Relaxed crystal structures

Zn2GeAs4 (Pnma), relaxed in r2SCAN:
{"group": "Pnma", "cell": {"a": 6.917, "b": 7.421, "c": 11.838}, "sites": [["Zn", "8d", 0.0915, 0.0119, 0.1256], ["Ge", "4c", 0.4169, 0.25, 0.9148], ["As", "4c", 0.0761, 0.25, 0.9711], ["As", "4c", 0.1103, 0.25, 0.4126], ["As", "8d", 0.0611, 0.5079, 0.6844]]}

Cd2GeP4 (Pnma), relaxed in r2SCAN:
{"group": "Pnma", "cell": {"a": 7.056, "b": 7.043, "c": 12.351}, "sites": [["Cd", "8d", 0.0913, 0.0185, 0.1332], ["Ge", "4c", 0.418, 0.25, 0.9206], ["P", "4c", 0.0992, 0.25, 0.9622], ["P", "4c", 0.0959, 0.25, 0.4168], ["P", "8d", 0.0433, 0.5152, 0.6708]]}

Cd2SnAs4 (Pnma), relaxed in r2SCAN:
{"group": "Pnma", "cell": {"a": 7.376, "b": 7.743, "c": 12.905}, "sites": [["Cd", "8d", 0.0883, 0.0261, 0.1284], ["Sn", "4c", 0.4187, 0.25, 0.9164], ["As", "4c", 0.074, 0.25, 0.9636], ["As", "4c", 0.1094, 0.25, 0.4088], ["As", "8d", 0.0565, 0.5208, 0.6807]]}

Cd2SiAs4 (Pnma), relaxed in r2SCAN:
{"group": "Pnma", "cell": {"a": 7.28, "b": 7.361, "c": 12.653}, "sites": [["Cd", "8d", 0.0986, 0.0159, 0.13], ["Si", "4c", 0.4187, 0.25, 0.9195], ["As", "4c", 0.1049, 0.25, 0.9625], ["As", "4c", 0.1099, 0.25, 0.4265], ["As", "8d", 0.039, 0.505, 0.673]]}

Cd2PbAs4 (Pnma), relaxed in r2SCAN:
{"group": "Pnma", "cell": {"a": 7.384, "b": 7.889, "c": 13.002}, "sites": [["Cd", "8d", 0.0837, 0.0313, 0.1274], ["Pb", "4c", 0.4176, 0.25, 0.9156], ["As", "4c", 0.0585, 0.25, 0.9641], ["As", "4c", 0.1079, 0.25, 0.4019], ["As", "8d", 0.0626, 0.527, 0.6836]]}
